Relaxed structures from a DFT study of interstitial F at the 30° Shockley partial in Si (Fd-3m)

They can include metastable forms and reference structures, such as a clean host or a free molecule. Learned potentials proposed many of the starting structures, and made any amorphous part.

The defect in the dipole's cell (FSi576), relaxed in r2SCAN:
577
Lattice="20.5541 -18.8822 0.9265 19.5229 18.8822 -0.7957 0 0 15.3992" pbc="T T T"
Si 11.996 9.025 -0.314
Si 27.566 9.826 -0.269
Si 16.498 5.887 -0.154
Si 25.378 6.676 -0.187
Si 25.36 9.024 -0.191
Si 14.236 9.804 -0.199
Si 14.268 12.17 -0.17
Si 16.548 3.531 -0.09
Si 23.168 5.887 -0.136
Si 18.722 6.668 -0.129
Si 18.706 9.024 -0.14
Si 20.929 9.808 -0.138
Si 20.94 12.164 -0.105
Si 16.508 12.952 -0.11
Si 23.159 12.951 -0.133
Si 23.196 15.306 -0.063
Si 16.566 15.311 -0.033
Si 18.807 16.108 -0.014
Si 12.38 -0.413 0.143
Si 14.552 0.387 0.069
Si 21.114 0.39 0.051
Si 12.425 -2.78 0.269
Si 25.753 -2.73 0.254
Si 28.079 -6.663 0.413
Si 10.289 -6.034 0.436
Si 10.286 -3.726 0.438
Si 30.343 -5.922 0.546
Si 8.049 -6.725 0.555
Si 5.879 -2.773 0.673
Si 30.554 -3.604 0.888
Si 32.742 -2.73 0.942
Si 5.953 -0.393 0.852
Si 3.789 0.41 0.944
Si 39.552 -0.406 1.07
Si 37.36 0.399 1.124
Si 4.066 2.764 1.166
Si 6.335 3.528 1.248
Si 32.839 -0.367 1.306
Si 6.379 5.892 1.324
Si 33.115 3.609 1.432
Si 33.134 5.948 1.477
Si 8.628 6.644 1.522
Si 30.907 2.873 1.638
Si 28.699 6.718 1.598
Si 28.688 9.056 1.626
Si 10.887 9.809 1.6
Si 9.187 -0.625 1.72
Si 10.95 2.692 1.681
Si 13.136 5.876 1.682
Si 26.503 5.897 1.721
Si 15.359 9.026 1.74
Si 24.251 9.803 1.744
Si 24.343 2.749 1.835
Si 13.173 3.514 1.761
Si 26.543 3.543 1.765
Si 19.839 5.882 1.803
Si 15.366 6.665 1.757
Si 22.055 6.667 1.79
Si 22.036 9.019 1.782
Si 17.59 9.808 1.783
Si 17.612 12.167 1.818
Si 24.254 12.151 1.774
Si 19.84 12.955 1.831
Si 28.846 -0.381 1.914
Si 24.469 0.397 1.924
Si 17.675 2.743 1.857
Si 19.891 3.528 1.858
Si 19.891 15.311 1.906
Si 22.115 16.108 1.886
Si 15.596 -0.402 2.041
Si 22.266 -0.399 1.965
Si 11.247 0.366 2.04
Si 17.8 0.391 1.999
Si 17.964 -16.114 2.096
Si 20.191 -15.319 2.08
Si 20.177 -3.536 2.111
Si 15.726 -2.755 2.13
Si 22.393 -2.751 2.114
Si 20.241 -12.962 2.153
Si 15.823 -12.157 2.204
Si 22.471 -12.18 2.171
Si 15.823 -9.808 2.23
Si 22.487 -9.821 2.2
Si 18.04 -9.026 2.195
Si 24.721 -9.044 2.249
Si 18.017 -6.674 2.182
Si 24.705 -6.683 2.226
Si 13.572 -5.906 2.244
Si 20.234 -5.89 2.172
Si 13.529 -3.554 2.195
Si 26.895 -3.54 2.219
Si 11.388 -9.064 2.346
Si 26.937 -5.899 2.313
Si 9.171 -2.884 2.33
Si 30.898 0.613 2.26
Si 29.202 -9.856 2.409
Si 11.376 -6.726 2.371
Si 29.104 -2.696 2.423
Si 31.479 -6.698 2.514
Si 6.943 -5.955 2.499
Si 6.963 -3.617 2.548
Si 33.725 -5.924 2.685
Si 7.257 0.364 2.701
Si 33.841 -3.567 2.828
Si 36.076 -2.774 2.857
Si 2.718 -0.405 2.862
Si 0.527 0.4 2.916
Si 36.302 -0.413 3.051
Si 34.139 0.393 3.146
Si 7.479 2.704 3.155
Si 34.204 2.773 3.309
Si 32.027 6.718 3.42
Si 9.749 3.43 3.539
Si 29.789 3.716 3.528
Si 9.754 5.82 3.481
Si 29.787 6.025 3.533
Si 11.991 6.636 3.586
Si 12.002 9.012 3.551
Si 27.581 9.812 3.578
Si 14.315 2.733 3.727
Si 27.649 2.769 3.689
Si 16.492 5.882 3.697
Si 23.177 5.886 3.71
Si 18.717 6.666 3.721
Si 25.389 6.676 3.654
Si 18.705 9.023 3.71
Si 25.367 9.026 3.655
Si 14.238 9.801 3.66
Si 20.928 9.809 3.711
Si 14.268 12.167 3.697
Si 20.946 12.166 3.744
Si 23.168 12.954 3.715
Si 27.693 0.4 3.807
Si 21.021 2.744 3.789
Si 16.54 3.525 3.762
Si 23.228 3.533 3.759
Si 16.507 12.949 3.752
Si 23.216 15.311 3.783
Si 18.952 -0.396 3.914
Si 25.52 -0.398 3.891
Si 14.439 0.384 3.949
Si 21.155 0.392 3.888
Si 16.585 15.307 3.852
Si 18.813 16.107 3.858
Si 21.277 -16.115 3.999
Si 16.888 -15.311 4.046
Si 23.52 -15.322 4.025
Si 19.055 -2.749 4.025
Si 12.227 -0.43 4.049
Si 16.919 -12.955 4.112
Si 23.577 -12.963 4.099
Si 19.139 -12.171 4.087
Si 19.147 -9.815 4.117
Si 21.371 -9.034 4.122
Si 21.35 -6.678 4.106
Si 16.905 -5.892 4.107
Si 23.575 -5.898 4.135
Si 16.849 -3.54 4.053
Si 23.519 -3.543 4.061
Si 12.416 -2.776 4.125
Si 25.737 -2.743 4.1
Si 25.82 -12.191 4.166
Si 12.509 -9.833 4.242
Si 25.845 -9.823 4.188
Si 14.714 -9.029 4.165
Si 14.695 -6.68 4.157
Si 28.086 -9.046 4.306
Si 28.093 -6.668 4.261
Si 10.246 -5.914 4.293
Si 10.226 -3.553 4.302
Si 8.046 -6.724 4.405
Si 30.333 -5.857 4.375
Si 30.368 -3.47 4.351
Si 5.92 -2.792 4.516
Si 6.133 -0.43 4.64
Si 32.651 -2.731 4.69
Si 3.925 0.391 4.749
Si 30.934 0.61 4.712
Si 32.989 -0.396 5.035
Si 39.5 -0.406 4.965
Si 37.31 0.401 5.032
Si 4.085 2.755 5.006
Si 6.348 3.517 5.081
Si 6.387 5.885 5.165
Si 33.132 3.616 5.252
Si 33.14 5.954 5.322
Si 30.931 2.866 5.359
Si 8.633 6.642 5.368
Si 10.878 9.831 5.441
Si 10.922 2.677 5.547
Si 13.128 5.861 5.539
Si 28.693 6.725 5.494
Si 28.687 9.061 5.498
Si 13.159 3.495 5.618
Si 26.533 3.552 5.611
Si 19.84 5.884 5.649
Si 26.495 5.904 5.576
Si 15.361 6.655 5.61
Si 22.056 6.668 5.634
Si 15.36 9.017 5.593
Si 22.035 9.019 5.63
Si 17.592 9.801 5.635
Si 24.249 9.803 5.589
Si 24.25 12.15 5.626
Si 28.978 -0.358 5.664
Si 17.679 2.745 5.702
Si 24.336 2.75 5.691
Si 19.893 3.53 5.702
Si 17.617 12.16 5.67
Si 19.846 12.951 5.68
Si 22.133 16.108 5.733
Si 15.628 -0.402 5.845
Si 22.242 -0.4 5.841
Si 17.822 0.393 5.818
Si 24.437 0.396 5.812
Si 19.909 15.308 5.759
Si 20.186 -15.316 5.939
Si 17.958 -16.112 5.958
Si 20.238 -12.959 6.007
Si 22.468 -12.174 6.024
Si 18.04 -9.025 6.046
Si 18.014 -6.673 6.036
Si 20.231 -5.891 6.024
Si 13.534 -3.557 6.042
Si 20.171 -3.537 5.962
Si 15.73 -2.755 5.969
Si 22.384 -2.751 5.964
Si 11.092 0.346 5.99
Si 15.827 -12.153 6.05
Si 15.824 -9.805 6.08
Si 22.488 -9.815 6.051
Si 24.722 -9.036 6.1
Si 24.714 -6.673 6.074
Si 13.578 -5.909 6.087
Si 26.914 -3.514 6.055
Si 11.388 -9.066 6.171
Si 11.38 -6.73 6.172
Si 26.948 -5.88 6.151
Si 29.147 -2.683 6.152
Si 29.203 -9.859 6.257
Si 31.452 -6.67 6.337
Si 9.145 -2.873 6.308
Si 6.937 -5.958 6.353
Si 6.945 -3.621 6.427
Si 33.695 -5.902 6.532
Si 33.743 -3.534 6.631
Si 36.004 -2.764 6.692
Si 2.781 -0.404 6.663
Si 0.589 0.4 6.729
Si 7.092 0.393 6.655
Si 36.158 -0.399 6.939
Si 9.143 -0.621 6.965
Si 33.952 0.426 7.045
Si 7.45 2.722 7.026
Si 34.16 2.788 7.163
Si 9.747 5.826 7.334
Si 32.029 6.72 7.267
Si 9.734 3.439 7.396
Si 29.844 3.554 7.358
Si 29.828 5.914 7.374
Si 11.985 6.643 7.434
Si 11.995 9.021 7.389
Si 27.566 9.828 7.428
Si 27.651 2.779 7.528
Si 16.499 5.885 7.548
Si 25.373 6.684 7.5
Si 25.358 9.03 7.503
Si 14.233 9.807 7.503
Si 14.261 12.174 7.53
Si 27.833 0.434 7.592
Si 14.33 2.733 7.575
Si 21.008 2.744 7.638
Si 16.548 3.53 7.611
Si 23.214 3.537 7.606
Si 23.166 5.889 7.56
Si 18.723 6.667 7.572
Si 18.708 9.022 7.562
Si 20.931 9.807 7.563
Si 20.942 12.163 7.598
Si 23.161 12.949 7.568
Si 16.502 12.952 7.591
Si 23.2 15.305 7.642
Si 25.624 -0.39 7.709
Si 21.108 0.391 7.743
Si 16.562 15.311 7.673
Si 18.804 16.108 7.692
Si 21.292 -16.114 7.844
Si 12.381 -0.413 7.843
Si 18.907 -0.398 7.773
Si 14.552 0.387 7.769
Si 16.864 -15.314 7.9
Si 23.532 -15.324 7.866
Si 23.583 -12.965 7.943
Si 19.133 -12.173 7.939
Si 16.836 -3.539 7.904
Si 23.521 -3.536 7.903
Si 19.041 -2.75 7.873
Si 25.743 -2.739 7.932
Si 16.91 -12.957 7.964
Si 25.826 -12.196 8.01
Si 19.147 -9.816 7.967
Si 25.846 -9.827 8.034
Si 14.709 -9.032 8.015
Si 21.371 -9.033 7.972
Si 14.684 -6.683 8.01
Si 21.354 -6.676 7.954
Si 16.894 -5.892 7.959
Si 23.579 -5.893 7.98
Si 12.425 -2.78 7.968
Si 12.494 -9.816 8.092
Si 28.087 -6.664 8.102
Si 10.29 -6.034 8.135
Si 10.287 -3.726 8.138
Si 30.334 -3.447 8.125
Si 28.085 -9.044 8.152
Si 30.321 -5.839 8.213
Si 8.05 -6.724 8.253
Si 5.882 -2.774 8.376
Si 32.599 -2.713 8.545
Si 5.955 -0.393 8.553
Si 3.791 0.41 8.646
Si 39.551 -0.407 8.773
Si 37.36 0.399 8.827
Si 4.066 2.764 8.867
Si 6.335 3.528 8.948
Si 32.824 -0.37 8.979
Si 6.379 5.892 9.023
Si 33.115 3.615 9.127
Si 33.134 5.953 9.175
Si 8.628 6.644 9.221
Si 30.902 2.891 9.329
Si 28.697 6.725 9.295
Si 28.688 9.062 9.324
Si 10.876 9.833 9.285
Si 9.188 -0.625 9.42
Si 10.95 2.692 9.382
Si 26.523 3.578 9.441
Si 13.136 5.876 9.383
Si 26.493 5.923 9.412
Si 15.358 9.028 9.439
Si 24.253 9.801 9.444
Si 24.334 2.757 9.529
Si 13.174 3.514 9.463
Si 19.839 5.882 9.504
Si 15.366 6.666 9.458
Si 22.056 6.667 9.489
Si 22.037 9.019 9.483
Si 17.589 9.809 9.484
Si 24.256 12.149 9.474
Si 17.609 12.168 9.517
Si 19.838 12.954 9.531
Si 28.823 -0.352 9.594
Si 24.451 0.403 9.605
Si 17.676 2.743 9.557
Si 19.891 3.528 9.557
Si 19.888 15.311 9.609
Si 22.114 16.108 9.588
Si 15.597 -0.402 9.741
Si 22.252 -0.396 9.658
Si 11.248 0.366 9.741
Si 17.8 0.391 9.699
Si 17.965 -16.114 9.797
Si 20.191 -15.319 9.781
Si 20.164 -3.537 9.805
Si 15.727 -2.755 9.83
Si 22.374 -2.748 9.798
Si 20.241 -12.962 9.853
Si 15.823 -12.155 9.904
Si 22.471 -12.179 9.871
Si 15.823 -9.806 9.93
Si 22.487 -9.82 9.899
Si 18.039 -9.026 9.894
Si 24.72 -9.042 9.946
Si 18.016 -6.674 9.881
Si 24.704 -6.68 9.921
Si 13.573 -5.905 9.944
Si 20.233 -5.89 9.87
Si 13.529 -3.553 9.895
Si 26.882 -3.529 9.892
Si 29.097 -2.685 9.933
Si 30.888 0.63 9.926
Si 11.388 -9.062 10.046
Si 26.934 -5.89 9.994
Si 9.174 -2.885 10.031
Si 29.201 -9.856 10.103
Si 11.377 -6.724 10.071
Si 31.451 -6.668 10.168
Si 6.944 -5.956 10.199
Si 6.966 -3.618 10.249
Si 33.697 -5.907 10.371
Si 7.259 0.364 10.402
Si 33.739 -3.542 10.456
Si 36.01 -2.772 10.53
Si 2.718 -0.406 10.563
Si 0.527 0.4 10.616
Si 36.284 -0.417 10.744
Si 34.118 0.386 10.834
Si 7.48 2.705 10.855
Si 34.196 2.768 11.004
Si 32.028 6.722 11.119
Si 9.75 3.432 11.239
Si 29.787 3.732 11.22
Si 9.754 5.823 11.179
Si 29.786 6.038 11.231
Si 11.994 9.027 11.237
Si 11.988 6.647 11.282
Si 27.582 9.812 11.28
Si 27.631 0.488 11.428
Si 14.316 2.733 11.428
Si 27.625 2.834 11.363
Si 16.493 5.882 11.397
Si 23.177 5.888 11.411
Si 18.718 6.666 11.421
Si 25.388 6.679 11.358
Si 18.706 9.023 11.409
Si 25.367 9.028 11.358
Si 14.231 9.811 11.354
Si 20.929 9.809 11.411
Si 14.256 12.181 11.379
Si 20.946 12.165 11.443
Si 16.497 12.955 11.445
Si 23.168 12.952 11.415
Si 21.019 2.745 11.49
Si 16.541 3.525 11.462
Si 23.225 3.535 11.458
Si 16.545 15.314 11.529
Si 23.218 15.309 11.482
Si 18.787 16.108 11.547
Si 18.951 -0.396 11.615
Si 25.491 -0.38 11.577
Si 14.441 0.384 11.65
Si 21.153 0.393 11.588
Si 21.276 -16.115 11.699
Si 16.882 -15.313 11.744
Si 23.519 -15.322 11.725
Si 23.486 -3.543 11.743
Si 19.056 -2.749 11.726
Si 25.69 -2.731 11.75
Si 12.228 -0.43 11.75
Si 16.917 -12.956 11.811
Si 23.576 -12.963 11.799
Si 19.138 -12.172 11.787
Si 19.146 -9.816 11.816
Si 21.37 -9.035 11.821
Si 21.349 -6.678 11.805
Si 16.905 -5.892 11.808
Si 23.574 -5.898 11.83
Si 16.849 -3.54 11.754
Si 12.419 -2.776 11.826
Si 25.819 -12.191 11.865
Si 12.51 -9.829 11.942
Si 25.842 -9.824 11.885
Si 14.716 -9.027 11.865
Si 14.695 -6.679 11.858
Si 28.083 -6.669 11.942
Si 30.356 -3.471 11.866
Si 28.083 -9.047 12
Si 10.247 -5.914 11.993
Si 30.317 -5.853 12.049
Si 10.228 -3.553 12.003
Si 8.047 -6.724 12.106
Si 5.921 -2.792 12.215
Si 6.133 -0.43 12.339
Si 32.617 -2.722 12.377
Si 3.926 0.392 12.448
Si 30.928 0.633 12.37
Si 32.966 -0.395 12.73
Si 39.492 -0.406 12.661
Si 37.299 0.398 12.725
Si 4.085 2.756 12.706
Si 6.349 3.518 12.781
Si 33.13 3.616 12.949
Si 6.387 5.887 12.864
Si 33.14 5.954 13.021
Si 30.926 2.876 13.052
Si 8.633 6.645 13.066
Si 10.875 9.84 13.135
Si 10.923 2.678 13.246
Si 13.127 5.866 13.234
Si 28.695 6.724 13.198
Si 28.688 9.061 13.201
Si 28.9 -0.228 13.261
Si 13.158 3.498 13.316
Si 26.532 3.555 13.32
Si 26.495 5.907 13.283
Si 15.36 6.658 13.307
Si 22.057 6.667 13.336
Si 15.357 9.021 13.286
Si 22.036 9.019 13.331
Si 17.589 9.804 13.331
Si 24.251 9.8 13.294
Si 24.25 12.148 13.328
Si 28.898 -2.546 13.371
Si 17.68 2.745 13.403
Si 24.335 2.755 13.392
Si 19.895 3.529 13.405
Si 19.841 5.883 13.35
Si 17.614 12.164 13.362
Si 19.843 12.953 13.376
Si 19.898 15.31 13.447
Si 22.126 16.108 13.426
Si 15.63 -0.402 13.547
Si 22.238 -0.399 13.543
Si 17.825 0.393 13.521
Si 24.431 0.402 13.512
Si 20.182 -15.318 13.638
Si 17.953 -16.115 13.656
Si 20.236 -12.961 13.706
Si 15.827 -12.153 13.749
Si 22.467 -12.175 13.724
Si 18.04 -9.025 13.746
Si 18.015 -6.673 13.736
Si 20.232 -5.891 13.724
Si 13.536 -3.557 13.744
Si 20.173 -3.537 13.665
Si 26.809 -3.531 13.717
Si 15.733 -2.755 13.672
Si 22.388 -2.75 13.667
Si 11.092 0.347 13.69
Si 15.824 -9.805 13.78
Si 22.486 -9.816 13.75
Si 24.721 -9.039 13.799
Si 24.71 -6.676 13.773
Si 13.578 -5.909 13.787
Si 26.949 -5.893 13.84
Si 11.389 -9.066 13.872
Si 11.381 -6.73 13.873
Si 29.202 -9.854 13.952
Si 31.458 -6.655 14.017
Si 9.145 -2.873 14.008
Si 6.937 -5.959 14.053
Si 6.945 -3.622 14.127
Si 33.701 -5.904 14.231
Si 33.723 -3.539 14.323
Si 35.989 -2.762 14.388
Si 2.779 -0.404 14.359
Si 0.586 0.4 14.425
Si 7.093 0.393 14.354
Si 36.15 -0.398 14.636
Si 9.144 -0.621 14.664
Si 33.94 0.418 14.746
Si 7.45 2.723 14.725
F 29.934 -2.727 14.841
Si 34.152 2.783 14.864
Si 9.747 5.828 15.033
Si 32.029 6.717 14.968
Si 9.734 3.44 15.095
Si 29.849 3.543 15.065
Si 29.829 5.906 15.076
Si 11.985 6.646 15.13
Si 27.659 2.763 15.233
Si 27.835 0.409 15.303
Si 14.329 2.734 15.273
Si 21.012 2.743 15.341
Si 23.219 3.535 15.312
Si 25.619 -0.386 15.41
Si 21.29 -16.115 15.541
Si 18.911 -0.398 15.476
Si 16.858 -15.319 15.599
Si 23.531 -15.324 15.565
Si 23.583 -12.965 15.642
Si 19.132 -12.175 15.639
Si 16.841 -3.539 15.606
Si 23.53 -3.537 15.61
Si 19.048 -2.75 15.578
Si 16.908 -12.96 15.663
Si 25.826 -12.196 15.709
Si 19.146 -9.817 15.667
Si 25.845 -9.827 15.735
Si 14.708 -9.033 15.715
Si 21.371 -9.033 15.672
Si 14.684 -6.684 15.71
Si 21.355 -6.676 15.655
Si 16.895 -5.892 15.659
Si 23.583 -5.894 15.683
Si 12.494 -9.819 15.793
Si 28.086 -9.046 15.852
